Relaxed structures from a DFT study of the aqueous cleavage of the Si-N bond of Si(CH3)(OH)2-NHSiH3 (a cluster model of SiCN) by HF with H3O⁺; 3 further explicit waters, its parts already together

They can include metastable forms and fragments. Learned potentials proposed many of the starting structures.

The reactants' complex (1 C, 1 F, 19 H, 1 N, 6 O and 2 Si atoms, charge +1, singlet), relaxed in B3LYP-D4 in a continuum of water:
30
pbc="F F F"
C -1.986 2.927 -0.643
Si -1.135 1.379 -0.16
O -1.572 0.147 -1.118
O -1.23 1.13 1.436
N 0.676 1.598 -0.528
Si 1.22 1.459 -2.273
F -0.696 -2.298 -0.975
O 2.004 -0.446 0.921
O -0.031 -0.941 2.601
O 1.654 -2.291 -0.855
O -1.294 -3.054 1.538
H -1.591 3.782 -0.071
H -1.855 3.131 -1.716
H -3.065 2.842 -0.435
H -1.229 -0.784 -1.035
H -0.8 0.357 1.899
H 0.983 2.505 -0.144
H 0.282 2.271 -3.07
H 1.161 0.028 -2.607
H 2.595 1.992 -2.314
H 1.885 -1.603 -0.142
H 2.873 -0.3 1.327
H 1.369 -0.653 1.658
H 1.218 0.89 0.035
H 0.011 -0.974 3.569
H -0.514 -1.762 2.303
H 1.976 -3.152 -0.538
H 0.506 -2.32 -0.928
H -1.164 -2.829 0.588
H -2.253 -3.033 1.676

The products' complex (1 C, 1 F, 19 H, 1 N, 6 O and 2 Si atoms, charge +1, singlet), relaxed in B3LYP-D4 in a continuum of water:
30
pbc="F F F"
C -3.508 -1.997 0.516
Si -1.938 -1.189 0.023
O -0.648 -1.941 0.675
O -1.838 -1.009 -1.591
N 2.002 0.832 1.205
Si 1.671 0.352 2.936
F -1.958 0.331 0.657
O -0.124 2.402 0.218
O 0.538 -0.352 -2.675
O 1.726 -1.381 -0.483
O 0.778 2.309 -2.382
H -3.586 -2.055 1.613
H -4.372 -1.43 0.136
H -3.558 -3.02 0.111
H 0.254 -1.799 0.287
H -0.978 -0.767 -2.028
H 1.986 0.004 0.556
H 2.627 -0.726 3.251
H 0.27 -0.099 2.962
H 1.895 1.565 3.743
H -0.35 3.237 0.655
H -0.88 1.804 0.375
H 1.274 1.498 0.845
H 0.721 -0.627 -3.586
H 0.405 2.433 -1.477
H 0.64 0.64 -2.652
H 1.426 -1.069 -1.376
H 2.411 -2.05 -0.632
H 0.197 2.818 -2.968
H 2.916 1.287 1.085

An intermediate (1 C, 1 F, 19 H, 1 N, 6 O and 2 Si atoms, charge +1, singlet), relaxed in B3LYP-D4 in a continuum of water:
30
pbc="F F F"
C 0.991 2.839 -0.775
Si 0.54 1.051 -0.526
O -0.925 0.607 0.198
O 1.661 -0.167 -0.817
N 1.238 1.011 1.38
Si 0.242 1.845 2.634
F -0.152 0.888 -2.109
O -1.047 -1.884 1.085
O -1.322 -1.468 -2.946
O -2.255 -2.92 -0.872
O 1.402 -2.504 0.655
H 1.628 3.266 0.012
H 1.514 2.946 -1.739
H 0.071 3.443 -0.837
H -1.689 0.622 -0.4
H 1.693 -0.463 -1.74
H 2.193 1.389 1.361
H 1.154 2.275 3.717
H -0.743 0.871 3.139
H -0.4 3.018 2.011
H -0.939 -0.606 -2.679
H -1.033 -0.904 0.851
H 1.359 0.028 1.654
H -1.58 -2.337 0.307
H -1.973 -1.255 -3.631
H -1.971 -2.374 -1.656
H -3.219 -2.825 -0.816
H 1.987 -2.485 1.429
H -0.07 -2.195 0.992
H 1.645 -1.713 0.117

An intermediate (1 C, 1 F, 19 H, 1 N, 6 O and 2 Si atoms, charge +1, singlet), relaxed in B3LYP-D4 in a continuum of water:
30
pbc="F F F"
C 2.62 0.911 0.438
Si 1.709 -0.675 0.094
O 0.21 -0.569 -0.758
O 2.126 -2.133 0.787
N 0.604 -0.429 1.775
Si -0.44 -1.796 2.319
F 2.465 -1.042 -1.383
O -2 0.326 -0.145
O -1.033 2.103 1.657
O -0.137 -0.371 -3.267
O -2.501 1.007 -2.775
H 3.095 0.88 1.432
H 3.395 1.114 -0.314
H 1.912 1.756 0.444
H -0.745 -0.191 -0.432
H 2.681 -2.701 0.231
H 1.299 -0.251 2.51
H 0.367 -2.653 3.208
H -0.922 -2.531 1.136
H -1.583 -1.215 3.059
H -3.327 0.677 -3.164
H 0.066 0.454 1.725
H -1.819 1.1 0.443
H -2.296 0.678 -1.018
H -0.603 2.911 1.335
H -1.546 2.381 2.433
H -1.009 0.09 -3.232
H -0.302 -1.208 -3.729
H 0.18 -0.568 -1.788
H -2.466 1.946 -3.021
